Relaxed surfaces of BaSrHfNbO6 (F-43m)

Miller indices refer to the conventional cell with roughly a = 8.2 Å. A slab's termination, or an adsorbate's site, needn't be the most stable one. Unless it was free, the lattice is the bulk crystal's, which may come from another functional.

A (100) slab (6 Ba, 6 Hf, 6 Nb, 36 O and 6 Sr atoms, net moment 0.5 μB), relaxed in r2SCAN with the first 20 atoms held:
60
Lattice="5.8101 0 0 0 11.6202 0 0 0 26.0965" pbc="T T F"
Ba 0 0 12.034
O 2.905 0 12.008
Sr 2.905 2.905 12.034
Ba 0 5.81 12.034
O 2.905 5.81 12.008
Sr 2.905 8.715 12.034
O 0 2.905 12.06
O 0 8.715 12.06
Hf 2.905 0 14.088
O 1.434 1.471 14.088
O 4.376 1.471 14.088
Nb 0 2.905 14.088
O 1.434 4.339 14.088
O 4.376 4.339 14.088
Hf 2.905 5.81 14.088
O 1.434 7.281 14.088
O 4.376 7.281 14.088
Nb 0 8.715 14.088
O 1.434 10.15 14.088
O 4.376 10.15 14.088
O 0 2.894 7.921
Ba 2.905 2.908 7.931
O 0 8.703 7.921
Ba 2.905 8.719 7.931
O 2.905 0.001 8.005
O 2.905 5.811 8.005
Sr 0 0.01 8.232
Sr 0 5.82 8.233
Nb 2.905 0.002 9.941
Hf 0 2.907 9.934
Nb 2.905 5.812 9.941
Hf 0 8.717 9.934
O 1.466 1.439 9.978
O 4.344 1.439 9.978
O 1.465 4.374 9.975
O 4.345 4.374 9.975
O 1.466 7.249 9.978
O 4.344 7.249 9.978
O 1.465 10.184 9.975
O 4.345 10.184 9.975
O 0 2.905 16.127
O 0 8.715 16.127
O 2.905 0 16.15
Ba 2.905 2.905 16.207
O 2.905 5.81 16.15
Ba 2.905 8.715 16.207
Sr 0 0 16.355
Sr 0 5.81 16.355
Nb 2.905 0 18.106
O 1.447 1.423 18.133
O 4.363 1.423 18.133
Hf 0 2.905 18.107
O 1.447 4.387 18.133
O 4.363 4.387 18.133
Nb 2.905 5.81 18.105
O 1.447 7.233 18.133
O 4.363 7.233 18.133
Hf 0 8.715 18.107
O 1.447 10.197 18.133
O 4.363 10.197 18.133

A (210) slab (12 Ba, 12 Hf, 12 Nb, 72 O and 12 Sr atoms), relaxed in r2SCAN with the first 40 atoms held:
120
Lattice="10.0634 0 0 3.3545 15.0016 0 0 0 25.9395" pbc="T T F"
Ba 0 0 11.586
O 5.053 0.009 11.598
O 3.334 3.741 11.575
Sr 8.386 3.75 11.586
O 1.698 7.51 11.598
Ba 6.709 7.501 11.586
O 10.043 11.242 11.575
Sr 5.032 11.251 11.586
Nb 6.709 0.75 12.505
O 0.849 2.63 12.482
O 5.881 2.602 12.505
Hf 5.032 4.5 12.505
O 4.183 6.399 12.505
O 9.214 6.371 12.528
Nb 3.354 8.251 12.505
O 2.526 10.103 12.505
O 7.558 10.131 12.482
Hf 11.741 12.001 12.505
O 5.86 13.872 12.528
O 10.892 13.9 12.505
Sr 3.354 1.5 13.423
O 8.365 1.491 13.412
Ba 1.677 5.251 13.423
O 6.73 5.26 13.435
O 5.011 8.992 13.412
Sr 10.063 9.001 13.423
O 3.375 12.761 13.435
Ba 8.386 12.751 13.423
O 0.849 0.352 14.342
O 5.881 0.38 14.319
Hf 10.063 2.25 14.342
O 9.214 4.149 14.342
Nb 8.386 6.001 14.342
O 2.526 7.881 14.319
O 7.558 7.853 14.342
Hf 6.709 9.751 14.342
O 5.86 11.65 14.342
Nb 5.032 13.501 14.342
O 4.183 4.121 14.365
O 10.892 11.622 14.365
Ba 9.955 4.514 8.021
Ba 6.601 12.014 8.021
O 4.992 4.658 8.147
O 11.701 12.158 8.147
O 6.712 0.595 8.218
O 3.357 8.096 8.218
Sr 1.606 0.678 8.289
Sr 8.314 8.179 8.289
O 7.582 3.426 8.797
O 10.669 7.062 8.753
O 4.227 10.927 8.797
O 7.315 14.562 8.753
Hf 8.286 1.44 8.855
O 2.358 3.272 8.86
Nb 6.567 5.209 8.869
O 6.082 7.178 8.9
Hf 4.932 8.941 8.855
O 9.067 10.773 8.86
Nb 3.212 12.71 8.869
O 12.791 14.679 8.9
Ba 4.954 2.164 9.343
Sr 3.156 5.965 9.276
Ba 11.663 9.665 9.343
Sr 9.865 13.466 9.276
O 10.073 2.315 9.83
O 8.382 5.931 9.814
O 6.718 9.816 9.83
O 5.028 13.431 9.814
Nb 1.705 3.028 10.634
O 10.951 4.855 10.645
Hf 10.078 6.746 10.641
Nb 8.414 10.529 10.634
O 7.597 12.356 10.645
Hf 6.724 14.247 10.641
O 2.475 1.15 10.686
O 6.056 4.862 10.742
O 9.184 8.65 10.686
O 12.764 12.363 10.742
O 7.635 1.232 10.794
O 4.28 8.732 10.794
O 1.771 3.016 15.074
O 10.056 6.771 15.058
O 8.48 10.517 15.074
O 6.702 14.272 15.058
Ba 6.573 2.935 15.222
Sr 4.762 6.605 15.241
Ba 3.218 10.436 15.222
Sr 11.471 14.106 15.241
O 2.495 5.573 16.031
O 9.204 13.074 16.031
O 4.074 1.87 16.107
O 10.783 9.371 16.107
O 7.712 5.654 16.225
O 4.357 13.155 16.225
O 9.467 2.056 16.341
Nb 3.218 3.69 16.277
Hf 11.596 7.419 16.332
O 6.113 9.557 16.341
Nb 9.927 11.191 16.277
Hf 8.241 14.92 16.332
O 4.952 4.486 16.998
O 11.661 11.987 16.997
O 6.621 0.705 17.139
Sr 10.068 4.515 17.078
O 3.267 8.206 17.138
Sr 6.713 12.016 17.077
Ba 1.726 0.757 17.322
Ba 8.435 8.257 17.322
Nb 8.23 1.443 17.743
O 2.161 3.336 17.72
Nb 4.875 8.943 17.743
O 8.87 10.837 17.72
Hf 6.566 5.185 17.803
O 10.468 6.807 17.758
O 5.937 7.163 17.758
Hf 3.212 12.686 17.803
O 7.113 14.308 17.758
O 12.646 14.663 17.759
O 7.687 3.452 17.904
O 4.333 10.953 17.905

A (110) slab (8 Ba, 8 Hf, 8 Nb, 48 O and 8 Sr atoms), relaxed in r2SCAN:
80
Lattice="10.0634 0 0 -3.3545 9.4879 0 0 0 27.384" pbc="T T F"
O 4.185 2.381 8.079
O 7.54 7.125 8.079
O 2.412 0.134 8.178
O 5.767 4.878 8.178
Ba 4.901 0.082 8.975
Ba 8.255 4.826 8.975
Nb 5.017 3.558 9.176
Nb -1.692 8.302 9.176
Sr 1.952 2.252 9.299
Sr 5.306 6.996 9.299
O 6.771 2.48 9.4
O 0.062 7.223 9.4
Hf 8.418 1.193 9.482
O 3.214 4.569 9.483
Hf 1.709 5.937 9.482
O 6.568 9.313 9.483
O 7.33 0.033 10.641
O 0.621 4.777 10.641
O -0.691 2.345 10.702
O 2.663 7.088 10.702
O 4.303 2.253 10.807
O -2.406 6.997 10.807
O 5.754 4.719 10.92
O -0.955 9.463 10.92
Sr 6.585 2.42 12.125
Sr -0.124 7.164 12.125
O 1.732 2.536 12.191
Nb 0.012 3.569 12.194
O 5.087 7.28 12.191
Nb 3.367 8.313 12.194
Hf 3.378 1.168 12.251
O 8.29 4.479 12.265
Ba 3.428 4.724 12.28
Hf 6.732 5.912 12.251
O 1.581 9.223 12.265
Ba -3.281 9.468 12.28
O 7.468 0.199 13.521
O 0.759 4.943 13.521
O 4.435 2.341 13.637
O -2.273 7.085 13.637
O -0.596 2.341 13.747
O 2.758 7.085 13.747
O 2.436 0.199 13.863
O 5.791 4.943 13.863
Hf 8.41 1.168 15.133
O 3.258 4.479 15.119
Ba -1.604 4.724 15.104
Hf 1.701 5.912 15.133
O 6.612 9.223 15.119
Ba 1.75 9.468 15.104
O 6.764 2.536 15.193
Nb 5.044 3.57 15.19
O 0.055 7.28 15.193
Nb -1.665 8.313 15.19
Sr 1.554 2.42 15.259
Sr 4.908 7.164 15.259
O 0.722 4.719 16.464
O 4.077 9.463 16.464
O -0.729 2.253 16.577
O 2.625 6.997 16.577
O 2.299 0.033 16.743
O 4.34 2.345 16.682
O 5.653 4.777 16.743
O -2.369 7.089 16.682
Hf 3.387 1.193 17.902
O 8.246 4.569 17.901
Hf 6.741 5.937 17.902
O 1.537 9.313 17.902
O 1.739 2.48 17.984
O 5.094 7.224 17.985
Sr 6.983 2.252 18.085
Sr 0.274 6.996 18.085
Nb -0.015 3.558 18.208
Nb 3.34 8.302 18.208
Ba 9.933 0.082 18.409
Ba 3.224 4.826 18.409
O 7.444 0.134 19.206
O 0.735 4.878 19.206
O 9.217 2.382 19.305
O 2.508 7.125 19.305

A (311) slab (6 Ba, 6 Hf, 6 Nb, 36 O and 6 Sr atoms, net moment 1.1 μB), relaxed in r2SCAN with the first 25 atoms held:
60
Lattice="5.8101 0 0 2.9051 9.635 0 0 0 30.0684" pbc="T T F"
Sr 2.905 2.628 12.236
O 4.339 7.429 12.228
O 7.281 7.429 12.228
O 5.81 2.617 12.259
Hf 5.81 8.759 12.855
O 1.434 0.454 13.482
O 4.376 0.454 13.482
O 2.905 5.266 13.451
Ba 5.81 5.255 13.474
Nb 5.81 1.752 14.094
O 1.434 3.049 14.705
O 4.376 3.049 14.705
Sr 2.905 7.883 14.713
O 5.81 7.872 14.736
Hf 2.905 4.38 15.332
O 5.81 0.887 15.929
Ba 2.905 0.876 15.952
O 4.376 5.71 15.959
O 7.245 5.71 15.959
Nb 5.81 7.007 16.571
O 2.905 3.493 17.214
Sr 5.81 3.504 17.19
O 4.376 8.305 17.183
O 7.245 8.305 17.183
Hf 0 0 17.81
Hf 2.905 8.01 8.049
Ba 2.905 4.198 8.482
O 4.454 9.019 8.507
O 7.167 9.019 8.507
O 5.81 4.716 8.697
Nb 2.905 0.79 9.134
O 2.905 6.817 9.571
O 1.505 2.189 9.775
O 4.305 2.189 9.775
Sr 5.81 6.842 9.891
Hf 5.81 3.485 10.249
Ba 5.81 0.116 11.036
O 2.905 0.142 11.075
O 1.485 4.797 11.069
O 4.325 4.797 11.069
Nb 2.905 6.073 11.638
Ba 2.905 6.1 18.413
O 5.81 6.164 18.396
O 1.475 1.302 18.487
O 4.335 1.302 18.487
Nb 2.905 2.621 19.086
O 1.472 3.943 19.529
O 4.338 3.943 19.529
O 2.905 8.598 19.6
Sr 5.81 8.936 20.044
Hf 5.81 5.246 20.428
O 2.905 2.017 20.882
O 4.232 6.394 21.022
O 7.388 6.394 21.022
Ba 5.81 1.723 21.16
Nb 2.905 7.981 21.398
Sr 2.905 4.372 21.809
O 4.273 9.057 21.936
O 7.347 9.057 21.936
O 5.81 4.073 22.004
